Relaxed structures from a DFT study of these cases:
- a Si dangling bond (backed by two Ge and one O) with As in place of the Si near the interface of HfO2/SiO2 on Si0.75Ge0.25(001) strained to Si
- a Si dangling bond (backed by two Ge and one O) near the interface of HfO2/SiO2 on Si0.75Ge0.25(001) strained to Si

They can include metastable forms and reference structures, such as a clean host or a free molecule. Learned potentials proposed many of the starting structures, and made any amorphous part.

A periodic cell (AsGe22H3Hf33O130Si99, charge -2), relaxed in r2SCAN:
288
Lattice="10.8885 0 0 0 10.8885 0 1.0626 -0.3853 38.1647" pbc="T T T"
O 2.845 2.763 0.077
O 8.286 8.152 0.128
As 4.231 9.553 0.069
Si 4.041 3.873 0.24
Si 9.463 9.277 0.222
Si 1.607 1.734 0.345
Si 2.019 7.11 0.304
Si 7.18 6.998 0.423
Si 7.496 1.813 0.509
Si 9.136 3.572 0.513
Si 0.236 8.137 1.506
Ge 2.841 0.03 1.571
Si 8.507 0.063 1.649
Si 5.67 2.786 1.619
Si 3.061 5.531 1.638
Ge 5.545 8.194 1.649
Ge 8.287 5.401 1.748
Ge 0.071 2.747 1.776
Si 4.295 1.384 2.953
Ge 1.55 4.227 3.001
Si 9.799 6.795 2.971
Si 1.51 9.509 2.985
Ge 7.004 9.628 2.981
Si 4.309 6.811 3.136
Si 9.762 1.296 3.191
Si 6.903 4.1 3.151
Si 5.604 0.055 4.386
Ge 2.922 2.743 4.36
Si 8.338 2.717 4.427
Si 0.187 5.514 4.439
Si 2.895 8.201 4.389
Ge 8.389 8.16 4.351
Si 0.261 -0.042 4.468
Si 5.64 5.49 4.519
Si 1.58 1.37 5.81
Si 6.969 1.376 5.763
Si 4.253 4.114 5.788
Si 9.723 4.102 5.786
Si 7.03 6.835 5.836
Si 1.549 6.854 5.769
Si 9.739 9.524 5.775
Si 4.274 9.558 5.778
Ge 8.351 0.007 7.131
Ge 5.601 2.723 7.143
Si 2.956 0.054 7.166
Si 0.199 2.734 7.152
Ge 2.897 5.484 7.16
Si 8.401 5.482 7.167
Si 5.646 8.197 7.161
Ge 11.054 8.152 7.173
Si 9.732 1.37 8.52
Si 1.531 4.107 8.545
Ge 6.989 4.129 8.539
Si 4.312 6.819 8.541
Ge 1.561 9.574 8.543
Si 4.286 1.374 8.589
Si 9.715 6.799 8.601
Si 6.998 9.54 8.556
Si 5.683 0.03 9.922
Si 11.025 0.009 9.9
Ge 8.352 2.697 9.937
Si 2.941 2.797 9.89
Si 11.086 5.449 9.938
Si 5.621 5.476 9.935
Ge 2.958 8.171 9.946
Si 8.353 8.188 9.932
Si 1.544 1.398 11.123
Si 9.694 4.114 11.276
Si 1.552 6.802 11.321
Si 6.976 6.832 11.279
Si 4.37 9.559 11.28
Si 9.687 9.55 11.343
Si 6.995 1.338 11.389
Si 4.303 4.118 11.35
Ge 2.95 0.105 12.489
Ge 11.046 2.657 12.531
Si 5.652 2.729 12.742
Si 2.971 5.534 12.691
Ge 8.326 5.473 12.674
Ge 5.672 8.187 12.738
Si 11.086 8.181 12.663
Si 8.33 -0.024 12.784
Ge 1.557 4.069 13.873
Si 1.636 9.595 13.862
Si 4.278 1.329 14.058
Si 9.763 1.315 14.056
Si 6.976 4.1 14.144
Si 9.736 6.843 14.061
Si 4.228 6.909 14.181
Ge 7.03 9.52 14.339
Si 2.634 2.497 15.215
Si 10.907 5.206 15.213
Si 0.54 0.174 15.286
Si 8.703 2.968 15.302
Si 3.252 8.773 15.335
Si 5.835 5.753 15.432
Si 5.044 10.417 15.377
Si 8.249 7.825 15.609
O 1.561 1.374 15.74
O 9.808 4.098 15.8
O 7.056 6.745 15.887
H 0.782 5.817 16.324
O 8.163 2.197 16.648
O 3.064 3.287 16.574
O 11.182 10.249 16.704
H 5.284 -0.039 16.786
O 2.47 8.651 16.817
O 5.123 5.391 16.863
O 8.896 8.059 17.116
Si 1.271 9.364 17.669
Si 2.593 3.365 18.114
O 6.468 3.531 18.072
Si 7.858 2.702 18.15
O 1.067 3.959 18.237
O 10.038 5.898 18.169
Si 5.311 4.642 18.269
Si 9.787 7.489 18.351
O 11.216 8.248 18.375
O 9.224 3.453 18.651
O 2.686 1.893 18.753
O 3.822 4.212 18.787
Si 10.501 4.473 18.806
O 1.954 10.258 18.84
O 7.463 1.475 19.106
O 5.938 5.567 19.449
Si 2.068 0.746 19.692
O 9.005 7.726 19.787
O 0.566 1.268 20.059
O 6.668 10.052 20.129
Si 7.536 0.526 20.398
O 10.72 4.711 20.382
O 9.132 0.234 20.587
O 2.926 0.562 21.044
Si 6.38 5.172 20.96
Si 10.384 1.017 21.216
O 7.823 4.512 21.231
Si 9.193 7.973 21.382
Hf 5.993 8.782 21.461
O 5.276 4.142 21.594
O 6.378 6.641 21.671
O 10.365 8.932 21.747
O 7.085 1.193 21.79
O 3.245 5.737 21.838
Hf 9.709 4.446 21.99
O 4.137 8.21 22.018
O 10.02 2.4 22.057
O 9.315 6.562 22.235
O 7.853 8.552 22.206
O 2.844 3.127 22.33
O 1.542 7.677 22.315
Si 3.886 4.345 22.362
O 11.023 0.261 22.502
Si 3.009 7.171 22.531
O 5.414 10.243 22.725
Hf 3.149 1.026 22.967
O 11.28 4.795 23.307
Hf 0.688 9.22 23.286
O 2.578 9.938 23.439
Hf 7.572 6.625 23.493
Hf 6.595 0.831 23.686
O 4.932 1.947 23.71
O 1.568 1.799 23.894
O 3.841 4.573 24.023
O 6.455 4.999 23.983
Hf 10.423 1.525 24.122
O 8.845 4.855 24.111
O 8.402 1.978 24.159
O 3.342 7.196 24.204
O 5.872 7.606 24.194
Hf 1.838 3.806 24.341
Hf 4.43 9.194 24.289
O 11.451 7.818 24.82
Hf 10.42 6.019 24.892
O 8.721 7.447 24.942
O 10.631 10.588 24.9
Hf 5.028 5.921 25.15
O 6.199 10.137 25.057
O 3.702 0.332 25.191
Hf 7.48 3.592 25.172
O 10.981 3.064 25.422
O 1.37 5.474 25.623
O 6.569 1.668 25.697
Hf 4.51 2.197 25.833
O 2.683 3.014 26.085
O 5.574 4.016 26.11
Hf 2.141 7.312 26.177
O 3.703 8.759 26.19
O 6.686 6.279 26.481
O 3.745 6.021 26.674
O 8.579 9.775 26.682
O 9.785 5.996 26.769
Hf 6.765 -0.243 26.922
Hf 8.284 7.599 26.938
O 1.439 0.771 27.021
O 1.264 9.115 27.029
Hf 10.499 10.41 26.953
O 7.985 3.758 27.06
Hf 3.018 10.477 27.051
O 9.911 1.448 27.196
Hf 0.925 2.709 27.321
O 4.706 0.893 27.499
O 6.502 8.796 27.723
Hf 6.495 4.918 28.046
O 1.924 6.898 28.234
O 9.962 7.954 28.173
O 7.26 1.134 28.351
O 10.373 3.914 28.364
Hf 8.859 2.493 28.53
O 2.216 3.797 28.492
O 4.874 3.716 28.655
Hf 3.375 5.466 28.663
O 8.013 6.173 28.705
Hf 9.944 5.857 28.901
O 5.214 6.402 29.008
O 2.75 9.72 29.025
O 10.604 10.334 29.041
Hf 0.822 8.512 29.137
Hf 5.576 1.888 29.329
O 0.908 1.869 29.516
Hf 5.759 8.33 29.546
O 7.282 3.472 29.553
O 5.397 10.483 29.806
O 3.712 1.507 30.039
O 11.046 6.941 30.275
O 9.259 1.879 30.43
Hf 2.344 2.971 30.362
O 2.882 5.122 30.549
O 7.373 8.204 30.533
Hf 10.884 0.491 30.745
Hf 3.595 10.363 30.669
O 9.524 4.659 30.904
O 4.392 8.473 31.047
O 0.903 9.361 31.051
O 5.836 2.506 31.388
Hf 7.908 3.24 31.544
O 1.937 0.856 31.757
O 1.041 3.682 31.821
Si 10.56 4.496 32.123
Si 7.699 8.405 32.101
O 3.491 3.381 32.228
O 7.06 4.929 32.228
Hf 11.152 7.867 32.306
O 9.866 0.099 32.44
O 2.377 7.211 32.419
O 9.159 7.844 32.368
O 7.449 9.953 32.471
Hf 2.497 5.181 32.626
Si 4.824 2.601 32.668
O 7.789 1.707 32.785
O 11.22 5.81 32.783
O 6.488 7.59 32.917
O 3.199 9.837 32.855
O 4.252 1.116 33.034
Si 8.392 0.249 33.084
Si 2.739 0.476 33.145
O 4.713 5.943 33.095
Hf 4.04 7.951 33.117
O 9.745 3.582 33.227
Si 6.362 5.935 33.248
O 5.428 3.317 34.005
O 11.179 8.72 34.096
O 1.914 0.781 34.462
O 2.435 5.194 34.586
O 8.246 0.062 34.705
O 7.174 5.832 34.659
Si 9.965 3.427 34.89
O 3.402 7.607 34.967
O 11.495 2.877 35.219
O 8.772 2.496 35.419
O 9.619 4.907 35.429
O 9.246 7.46 35.395
O 3.473 2.541 35.475
Si 5.1 2.796 35.537
Si 10.743 8.133 35.531
Si 1.945 1.954 35.596
Si 8.472 6.056 35.628
Si 2.434 6.446 35.613
Si 7.788 1.23 35.727
O 6.177 1.56 35.66
O 11.808 6.966 35.873
O 5.433 3.788 36.787
O 10.801 9.201 36.78
O 1.862 1.255 37.051
O 2.847 5.884 37.079
O 7.851 5.987 37.123
O 8.106 0.765 37.227
H 10.687 3.622 37.353
O 3.97 7.98 37.929

A periodic cell (AsGe22H3Hf33O130Si99, charge -1, net moment 1 μB), relaxed in r2SCAN:
288
Lattice="10.8885 0 0 0 10.8885 0 1.0626 -0.3853 38.1647" pbc="T T T"
O 2.846 2.76 0.075
O 8.287 8.151 0.126
As 4.226 9.55 0.059
Si 4.042 3.869 0.236
Si 9.464 9.277 0.217
Si 1.605 1.733 0.34
Si 2.017 7.106 0.301
Si 7.18 6.998 0.416
Si 7.498 1.813 0.502
Si 9.137 3.576 0.502
Si 0.235 8.138 1.504
Ge 2.841 0.028 1.566
Si 8.507 0.062 1.645
Si 5.67 2.784 1.617
Si 3.062 5.527 1.636
Ge 5.545 8.197 1.642
Ge 8.288 5.401 1.742
Ge 0.069 2.75 1.771
Si 4.293 1.383 2.949
Ge 1.549 4.226 2.997
Si 9.798 6.796 2.968
Si 1.509 9.51 2.981
Ge 7.003 9.627 2.975
Si 6.905 4.1 3.146
Si 4.31 6.812 3.128
Si 9.761 1.298 3.186
Ge 8.388 8.162 4.348
Si 5.604 0.053 4.383
Ge 2.921 2.744 4.356
Si 8.337 2.719 4.428
Si 0.188 5.514 4.437
Si 2.895 8.201 4.386
Si 0.258 -0.04 4.467
Si 5.641 5.488 4.516
Si 1.58 1.372 5.807
Si 6.968 1.377 5.761
Si 4.251 4.114 5.785
Si 9.723 4.103 5.783
Si 7.03 6.837 5.831
Si 1.549 6.855 5.766
Si 9.735 9.526 5.772
Si 4.274 9.558 5.776
Ge 8.349 0.009 7.132
Ge 5.601 2.725 7.142
Si 2.956 0.053 7.165
Si 0.199 2.736 7.153
Ge 2.896 5.485 7.16
Si 8.4 5.482 7.167
Si 5.645 8.2 7.162
Ge 11.054 8.154 7.171
Si 9.73 1.373 8.521
Si 1.531 4.109 8.545
Ge 6.988 4.13 8.538
Si 4.309 6.822 8.541
Ge 1.559 9.575 8.541
Si 4.285 1.376 8.587
Si 9.713 6.802 8.6
Si 6.998 9.542 8.557
Si 5.681 0.033 9.924
Si 11.025 0.01 9.903
Ge 8.349 2.701 9.939
Si 2.939 2.799 9.893
Si 5.62 5.477 9.937
Si 11.085 5.452 9.94
Ge 2.954 8.175 9.947
Si 8.351 8.19 9.935
Si 1.543 1.401 11.125
Si 9.693 4.117 11.277
Si 1.551 6.807 11.322
Si 6.975 6.834 11.281
Si 4.367 9.563 11.281
Si 9.685 9.551 11.345
Si 6.992 1.343 11.39
Si 4.301 4.119 11.351
Ge 2.949 0.109 12.494
Ge 11.045 2.661 12.536
Si 5.65 2.732 12.748
Si 2.968 5.536 12.694
Ge 8.325 5.478 12.679
Ge 5.67 8.191 12.74
Si 11.084 8.184 12.668
Si 8.328 -0.02 12.788
Ge 1.554 4.073 13.878
Si 1.635 9.598 13.865
Si 4.277 1.332 14.064
Si 9.759 1.32 14.059
Si 6.975 4.104 14.147
Si 9.734 6.849 14.068
Si 4.226 6.911 14.181
Ge 7.026 9.524 14.341
Si 2.632 2.5 15.22
Si 10.906 5.211 15.22
Si 0.537 0.178 15.289
Si 8.701 2.973 15.309
Si 3.248 8.772 15.34
Si 5.833 5.756 15.435
Si 5.042 10.418 15.386
Si 8.243 7.832 15.615
O 1.56 1.376 15.745
O 9.806 4.103 15.805
O 7.054 6.748 15.891
H 0.78 5.822 16.331
O 3.063 3.294 16.576
O 8.16 2.203 16.654
O 11.176 10.249 16.703
H 5.279 -0.04 16.796
O 2.464 8.649 16.819
O 5.12 5.394 16.865
O 8.888 8.068 17.122
Si 1.265 9.363 17.667
Si 2.589 3.375 18.115
O 6.466 3.538 18.081
Si 7.856 2.71 18.155
O 1.064 3.968 18.235
O 10.027 5.906 18.172
Si 5.307 4.649 18.272
Si 9.779 7.497 18.355
O 11.21 8.252 18.379
O 9.222 3.459 18.658
O 2.678 1.901 18.753
O 3.819 4.218 18.792
Si 10.498 4.481 18.804
O 1.949 10.261 18.835
O 7.465 1.482 19.112
O 5.935 5.578 19.449
Si 2.056 0.751 19.679
O 9.001 7.738 19.793
O 11.442 1.27 20.051
O 6.66 10.066 20.142
Si 7.527 0.541 20.408
O 10.722 4.72 20.381
O 9.119 0.243 20.617
O 2.914 0.563 21.035
Si 6.377 5.182 20.958
Si 10.384 1.024 21.219
O 7.822 4.525 21.236
Si 9.189 7.983 21.386
Hf 5.992 8.79 21.465
O 5.276 4.149 21.593
O 6.374 6.651 21.672
O 7.061 1.213 21.795
O 3.243 5.749 21.828
O 10.356 8.945 21.761
Hf 9.71 4.456 21.984
O 4.14 8.221 22.044
O 10.023 2.408 22.065
O 9.314 6.571 22.24
O 7.847 8.561 22.214
O 2.842 3.134 22.325
O 1.541 7.688 22.315
Si 3.881 4.355 22.351
O 11.043 0.274 22.5
Si 3.006 7.176 22.533
O 5.394 10.263 22.732
Hf 3.137 1.026 22.944
O 11.282 4.805 23.307
Hf 0.687 9.227 23.29
O 2.58 9.946 23.449
Hf 7.572 6.626 23.491
Hf 6.574 0.842 23.686
O 4.897 1.947 23.733
O 1.582 1.807 23.897
O 3.834 4.588 24.011
O 6.459 4.998 23.981
Hf 10.427 1.532 24.12
O 8.849 4.856 24.112
O 8.401 1.973 24.163
O 3.339 7.197 24.208
O 5.872 7.605 24.203
Hf 1.837 3.819 24.335
Hf 4.433 9.187 24.286
O 11.453 7.821 24.824
Hf 10.42 6.024 24.893
O 8.72 7.444 24.946
O 10.629 10.594 24.896
O 6.21 10.141 25.05
Hf 5.03 5.914 25.147
O 3.707 0.327 25.215
Hf 7.492 3.597 25.172
O 10.989 3.065 25.42
O 1.37 5.473 25.626
O 6.57 1.665 25.699
Hf 4.528 2.189 25.868
O 2.704 3.006 26.064
O 5.577 4.004 26.095
Hf 2.147 7.309 26.174
O 3.707 8.763 26.19
O 6.69 6.266 26.484
O 3.75 6.015 26.67
O 8.592 9.764 26.681
O 9.782 5.99 26.768
Hf 6.803 -0.25 26.915
Hf 8.289 7.581 26.942
O 1.447 0.767 27.012
O 1.272 9.112 27.03
Hf 10.512 10.411 26.952
O 7.987 3.75 27.064
Hf 3.014 10.466 27.063
O 9.916 1.444 27.194
Hf 0.931 2.707 27.32
O 4.689 0.885 27.509
O 6.488 8.809 27.716
Hf 6.501 4.909 28.052
O 1.936 6.896 28.232
O 9.964 7.941 28.178
O 7.258 1.128 28.347
O 10.38 3.908 28.36
Hf 8.868 2.488 28.537
O 2.23 3.785 28.481
O 4.893 3.675 28.626
Hf 3.374 5.463 28.659
O 8.015 6.166 28.707
Hf 9.947 5.848 28.911
O 5.217 6.386 29.007
O 2.76 9.716 29.028
O 10.61 10.327 29.035
Hf 0.825 8.504 29.14
Hf 5.588 1.876 29.359
O 0.913 1.862 29.507
Hf 5.757 8.324 29.548
O 7.291 3.464 29.561
O 5.403 10.483 29.818
O 3.718 1.503 30.048
O 11.058 6.929 30.272
O 9.268 1.873 30.43
Hf 2.346 2.965 30.363
O 2.891 5.106 30.542
O 7.374 8.199 30.525
Hf 10.89 0.483 30.746
Hf 3.6 10.359 30.679
O 9.53 4.658 30.897
O 4.394 8.467 31.043
O 0.905 9.354 31.048
O 5.84 2.499 31.394
Hf 7.919 3.237 31.555
O 1.937 0.851 31.757
O 1.044 3.678 31.817
Si 10.565 4.494 32.12
Si 7.702 8.396 32.096
O 3.493 3.374 32.228
O 7.061 4.923 32.224
Hf 11.156 7.862 32.31
O 9.87 0.089 32.436
O 2.382 7.204 32.416
O 9.162 7.833 32.357
O 7.455 9.944 32.467
Hf 2.504 5.176 32.628
Si 4.823 2.594 32.673
O 7.793 1.696 32.781
O 11.224 5.805 32.783
O 6.489 7.583 32.909
O 3.198 9.83 32.852
O 4.252 1.106 33.031
Si 8.397 0.239 33.083
Si 2.737 0.469 33.147
O 4.713 5.936 33.093
Hf 4.043 7.945 33.121
O 9.74 3.579 33.216
Si 6.363 5.929 33.245
O 5.43 3.312 34.005
O 11.18 8.718 34.094
O 1.912 0.774 34.462
O 2.434 5.188 34.585
O 8.248 0.054 34.703
O 7.174 5.828 34.655
Si 9.963 3.423 34.884
O 3.402 7.599 34.965
O 11.493 2.874 35.209
O 8.77 2.492 35.409
O 9.62 4.903 35.419
O 9.246 7.458 35.39
O 3.473 2.536 35.471
Si 5.101 2.79 35.538
Si 10.743 8.13 35.529
Si 1.944 1.951 35.593
Si 8.473 6.053 35.623
Si 2.432 6.439 35.613
Si 7.788 1.225 35.722
O 6.177 1.554 35.658
O 11.807 6.963 35.87
O 5.435 3.784 36.784
O 10.802 9.2 36.776
O 1.857 1.257 37.049
O 2.844 5.877 37.079
O 7.853 5.984 37.118
O 8.109 0.764 37.223
H 10.689 3.623 37.343
O 3.97 7.973 37.923

A periodic cell (AsGe22H3Hf33O130Si99), relaxed in r2SCAN:
288
Lattice="10.8885 0 0 0 10.8885 0 1.0626 -0.3853 38.1647" pbc="T T T"
As 4.223 9.547 0.042
O 2.85 2.758 0.086
O 8.288 8.154 0.135
Si 4.047 3.867 0.223
Si 9.469 9.276 0.202
Si 1.606 1.733 0.326
Si 2.018 7.1 0.286
Si 7.183 6.997 0.4
Si 7.503 1.812 0.484
Si 9.144 3.58 0.484
Si 0.237 8.136 1.493
Ge 2.846 0.029 1.554
Si 8.512 0.061 1.634
Si 5.676 2.782 1.607
Si 3.067 5.523 1.625
Ge 5.547 8.198 1.628
Ge 8.292 5.4 1.73
Ge 0.07 2.75 1.759
Si 4.295 1.383 2.938
Ge 1.551 4.224 2.982
Si 9.798 6.798 2.958
Si 1.513 9.509 2.967
Ge 7.004 9.627 2.958
Si 6.911 4.099 3.133
Si 4.312 6.813 3.115
Si 9.761 1.302 3.174
Ge 2.922 2.748 4.347
Ge 8.389 8.168 4.338
Si 5.608 0.051 4.376
Si 8.34 2.721 4.427
Si 0.192 5.513 4.428
Si 2.897 8.202 4.38
Si 0.257 -0.038 4.461
Si 5.646 5.484 4.509
Si 1.583 1.376 5.797
Si 6.971 1.375 5.755
Si 4.251 4.114 5.778
Si 9.728 4.103 5.778
Si 7.034 6.84 5.821
Si 1.553 6.854 5.759
Si 9.733 9.527 5.765
Si 4.278 9.556 5.768
Ge 8.351 0.01 7.135
Ge 5.604 2.726 7.141
Si 2.959 0.051 7.163
Si 0.203 2.738 7.156
Ge 2.898 5.486 7.16
Si 8.402 5.481 7.168
Si 5.649 8.202 7.164
Ge 11.056 8.154 7.167
Si 9.73 1.377 8.524
Si 1.536 4.109 8.548
Ge 6.991 4.128 8.538
Si 4.308 6.826 8.544
Ge 1.56 9.575 8.537
Si 4.285 1.378 8.585
Si 9.714 6.806 8.599
Si 7.002 9.542 8.56
Si 5.683 0.034 9.932
Si 11.029 0.008 9.91
Ge 8.35 2.707 9.947
Si 2.94 2.798 9.901
Si 5.624 5.475 9.944
Si 11.087 5.453 9.948
Si 8.351 8.19 9.944
Ge 2.952 8.182 9.953
Si 1.545 1.401 11.134
Si 9.693 4.118 11.286
Si 1.553 6.811 11.326
Si 6.976 6.834 11.29
Si 4.364 9.567 11.287
Si 6.993 1.349 11.396
Si 4.301 4.119 11.358
Si 9.687 9.549 11.353
Ge 2.949 0.111 12.51
Ge 11.047 2.663 12.548
Si 2.967 5.537 12.704
Ge 8.324 5.479 12.696
Si 11.087 8.184 12.682
Si 8.327 -0.02 12.8
Si 5.652 2.735 12.763
Ge 5.671 8.195 12.751
Ge 1.554 4.075 13.889
Si 1.636 9.598 13.878
Si 4.278 1.334 14.079
Si 9.759 1.322 14.069
Si 9.735 6.852 14.081
Si 6.975 4.104 14.165
Si 4.226 6.913 14.189
Ge 7.024 9.526 14.353
Si 2.631 2.504 15.236
Si 10.909 5.214 15.238
Si 0.535 0.177 15.303
Si 8.701 2.97 15.326
Si 3.247 8.77 15.357
Si 5.043 10.42 15.405
Si 5.829 5.759 15.452
Si 8.243 7.835 15.63
O 1.559 1.376 15.746
O 9.807 4.103 15.805
O 7.053 6.752 15.89
H 0.789 5.824 16.343
O 3.06 3.303 16.582
O 8.165 2.193 16.663
O 11.176 10.245 16.709
H 5.28 -0.037 16.813
O 2.461 8.647 16.827
O 5.106 5.409 16.873
O 8.889 8.073 17.127
Si 1.262 9.362 17.683
Si 2.586 3.378 18.127
O 6.466 3.549 18.052
Si 7.851 2.714 18.164
O 1.061 3.971 18.236
O 10.024 5.905 18.164
Si 5.306 4.652 18.279
Si 9.777 7.495 18.366
O 11.208 8.248 18.384
O 2.677 1.899 18.749
O 9.219 3.463 18.656
O 3.819 4.219 18.797
Si 10.495 4.485 18.812
O 1.95 10.264 18.838
O 7.443 1.496 19.121
O 5.941 5.577 19.45
Si 2.056 0.754 19.686
O 8.994 7.735 19.796
O 11.443 1.274 20.05
O 6.657 10.069 20.141
Si 7.522 0.545 20.412
O 10.722 4.73 20.383
O 9.117 0.253 20.602
O 2.917 0.564 21.035
Si 6.381 5.185 20.963
Si 10.38 1.029 21.217
O 7.825 4.527 21.233
Si 9.188 7.987 21.39
Hf 5.991 8.796 21.471
O 5.277 4.152 21.591
O 6.378 6.657 21.669
O 10.36 8.949 21.747
O 7.063 1.212 21.802
O 3.244 5.751 21.821
Hf 9.709 4.459 21.99
O 4.141 8.224 22.041
O 10.022 2.413 22.061
O 9.314 6.576 22.241
O 7.849 8.569 22.217
O 2.846 3.134 22.323
Si 3.882 4.358 22.349
O 1.542 7.69 22.31
O 11.036 0.275 22.497
Si 3.006 7.178 22.529
O 5.384 10.272 22.734
Hf 3.14 1.026 22.946
O 11.285 4.808 23.304
Hf 0.686 9.227 23.285
O 2.577 9.948 23.448
Hf 7.573 6.631 23.494
Hf 6.571 0.844 23.692
O 4.895 1.951 23.741
O 1.583 1.807 23.892
O 3.833 4.593 24.007
O 6.462 5.001 23.976
Hf 10.427 1.532 24.119
O 8.852 4.857 24.109
O 8.401 1.974 24.164
O 3.339 7.199 24.204
O 5.872 7.609 24.2
Hf 1.839 3.821 24.331
Hf 4.431 9.187 24.285
O 11.455 7.82 24.819
Hf 10.422 6.025 24.892
O 8.723 7.446 24.947
O 10.629 10.594 24.892
O 6.213 10.14 25.048
Hf 5.031 5.915 25.142
O 3.709 0.328 25.215
Hf 7.495 3.599 25.17
O 10.992 3.066 25.416
O 1.372 5.472 25.625
O 6.573 1.664 25.702
Hf 4.534 2.19 25.878
O 2.709 3.003 26.056
O 5.58 4.003 26.087
Hf 2.149 7.308 26.168
O 3.708 8.764 26.187
O 6.693 6.263 26.48
O 3.752 6.015 26.666
O 8.595 9.76 26.68
O 9.783 5.986 26.767
Hf 6.811 -0.254 26.913
Hf 8.291 7.577 26.942
Hf 10.514 10.411 26.947
O 1.448 0.767 27.006
O 1.273 9.11 27.026
O 7.989 3.748 27.062
Hf 3.012 10.465 27.061
O 9.917 1.444 27.188
Hf 0.932 2.706 27.314
O 4.684 0.881 27.509
O 6.486 8.807 27.712
Hf 6.502 4.906 28.049
O 1.937 6.894 28.228
O 9.966 7.935 28.178
O 7.259 1.124 28.346
O 10.382 3.904 28.358
Hf 8.869 2.485 28.533
O 2.234 3.781 28.476
O 4.898 3.659 28.61
Hf 3.371 5.462 28.651
O 8.015 6.162 28.705
Hf 9.948 5.845 28.909
O 5.217 6.378 29.004
O 2.762 9.712 29.023
O 10.612 10.325 29.03
Hf 0.826 8.502 29.135
Hf 5.59 1.87 29.359
O 0.915 1.858 29.504
Hf 5.759 8.318 29.544
O 7.292 3.459 29.559
O 5.403 10.475 29.814
O 3.721 1.498 30.051
O 11.06 6.927 30.271
O 9.269 1.869 30.428
Hf 2.348 2.96 30.358
O 2.895 5.102 30.537
O 7.376 8.196 30.521
Hf 10.891 0.48 30.741
Hf 3.6 10.353 30.674
O 9.53 4.655 30.894
O 4.394 8.46 31.04
O 0.91 9.351 31.043
O 5.844 2.493 31.393
Hf 7.921 3.232 31.549
O 1.939 0.848 31.756
O 1.047 3.677 31.812
Si 10.568 4.493 32.114
Si 7.703 8.395 32.091
O 3.494 3.37 32.226
O 7.063 4.918 32.222
Hf 11.156 7.858 32.298
O 9.873 0.083 32.433
O 2.384 7.201 32.413
O 9.163 7.833 32.359
O 7.453 9.942 32.463
Hf 2.505 5.174 32.618
Si 4.824 2.59 32.668
O 7.798 1.696 32.785
O 11.225 5.803 32.78
O 6.49 7.58 32.904
O 3.203 9.827 32.851
O 4.254 1.107 33.038
Si 8.399 0.235 33.076
Si 2.74 0.466 33.143
O 4.714 5.932 33.09
Hf 4.046 7.942 33.112
O 9.745 3.576 33.212
Si 6.364 5.927 33.237
O 5.432 3.311 34
O 11.19 8.711 34.089
O 1.915 0.771 34.461
O 2.432 5.182 34.58
O 7.176 5.827 34.65
O 8.252 0.049 34.699
Si 9.966 3.421 34.874
O 3.408 7.596 34.965
O 11.495 2.873 35.211
O 8.777 2.49 35.413
O 9.623 4.899 35.419
O 9.252 7.455 35.393
O 3.477 2.534 35.479
Si 5.104 2.787 35.527
Si 10.751 8.125 35.519
Si 1.946 1.951 35.583
Si 8.477 6.049 35.609
Si 2.435 6.436 35.601
Si 7.792 1.223 35.709
O 6.181 1.553 35.66
O 11.814 6.963 35.882
O 5.438 3.781 36.779
O 10.803 9.199 36.769
O 1.857 1.258 37.045
O 2.852 5.869 37.071
O 7.857 5.981 37.11
O 8.111 0.761 37.215
H 10.705 3.635 37.332
O 3.964 7.977 37.926
